Relaxed point defects in Y5Nb2O12 (P-1)

Each is one defect in a periodic cell, named by the atoms that it adds and removes. Nearby atoms may have rearranged, and its site needn't be the most stable one. Unless it was free, the lattice is the bulk crystal's, which may come from another functional.

One O vacancy (Nb12O71Y30), relaxed in r2SCAN:
113
Lattice="-6.3162 2.6862 9.0196 -5.0574 5.5625 -9.0206 -20.5079 -0.0387 0.0077" pbc="T T T"
O -23.198 5.697 -8.212
O -9.547 5.76 -8.176
Nb -18.138 4.954 -8.059
O -15.137 4.532 -6.186
O -22.002 4.399 -6.099
O -8.404 4.44 -6.017
O -24.65 5.179 -5.867
O -17.816 5.197 -5.905
O -11.013 5.217 -5.903
Nb -16.702 3.419 -5.553
Nb -10.062 3.466 -5.584
Y -13.126 4.761 -5.276
Y -19.86 4.561 -5.17
Y -6.271 4.593 -5.138
O -23.055 6.949 -3.794
O -9.443 7.006 -3.768
O -16.24 7.053 -3.752
O -20.672 2.901 -3.702
O -7.035 2.941 -3.699
O -23.379 3.73 -3.706
O -9.749 3.738 -3.658
O -16.103 3.988 -3.661
Nb -22.382 2.041 -3.348
O -12.749 5.162 -3.101
O -19.345 5.31 -3.057
O -26.232 5.319 -3.04
Y -27.757 7.034 -3.016
Y -20.903 7.028 -3.014
Y -14.129 7.085 -2.979
Y -23.989 5.421 -2.265
Y -10.343 5.44 -2.274
Y -17.15 5.476 -2.298
O -12.725 1.76 -1.748
O -19.49 1.614 -1.562
O -5.85 1.673 -1.563
O -15.335 2.467 -1.51
Y -20.246 3.882 -1.52
Y -6.602 3.921 -1.515
O -21.798 5.587 -1.53
O -8.17 5.64 -1.522
O -22.174 2.458 -1.413
O -8.548 2.501 -1.398
Y -13.559 3.948 -1.355
O -15.003 5.712 -1.393
Nb -21.049 0.588 -1.01
Nb -7.429 0.631 -1.042
O -24.554 7.14 -1.025
O -17.741 7.138 -0.958
O -10.977 7.091 -0.958
O -24.953 3.942 -0.775
O -18.094 3.951 -0.779
O -11.353 3.996 -0.744
Y -17.364 1.81 -0.576
Y -10.625 1.833 -0.639
Y -3.733 1.817 -0.596
Y -28.106 6.433 0.573
Y -21.322 6.415 0.595
O -20.535 4.242 0.734
O -6.882 4.312 0.738
Y -14.475 6.506 0.662
O -11.336 0.226 0.757
O -13.76 4.324 0.835
O -20.883 1.107 0.93
O -7.271 1.113 0.941
O -14.058 1.196 0.867
Nb -31.302 7.598 0.983
Nb -17.652 7.644 0.953
O -23.352 5.798 1.388
O -9.672 5.777 1.397
O -23.688 2.595 1.505
O -16.843 2.587 1.47
O -10.061 2.626 1.465
Y -18.42 4.319 1.502
Y -11.585 4.341 1.527
Y -25.2 4.351 1.499
O -16.56 5.805 1.471
O -26.026 6.596 1.511
O -19.175 6.581 1.5
O -12.358 6.633 1.573
Y -7.871 2.829 2.22
Y -14.657 2.743 2.317
Y -21.481 2.756 2.269
Y -17.711 1.092 2.945
Y -10.951 1.136 2.969
Y -4.088 1.157 2.98
O -19.227 2.812 2.987
O -12.471 2.9 3.042
O -5.641 2.904 2.994
Nb -29.971 6.15 3.346
O -21.658 4.568 3.601
O -22.439 1.189 3.744
O -15.575 1.171 3.731
O -8.762 1.3 3.739
O -15.409 4.456 3.702
O -8.48 4.483 3.692
O -24.777 5.252 3.694
O -11.177 5.306 3.674
O -18.163 5.356 3.791
Y -18.741 3.457 5.098
Y -25.673 3.59 5.062
Y -11.901 3.651 5.123
Nb -22.125 4.709 5.532
Nb -15.015 4.698 5.692
O -14.008 2.985 5.804
O -7.215 3.015 5.845
O -20.855 3.086 5.785
O -23.61 3.744 6.01
O -16.664 3.732 6.082
O -9.835 3.811 6.098
Nb -20.525 3.312 7.957
O -22.3 2.501 8.117
O -15.473 2.474 8.153
O -8.641 2.541 8.202
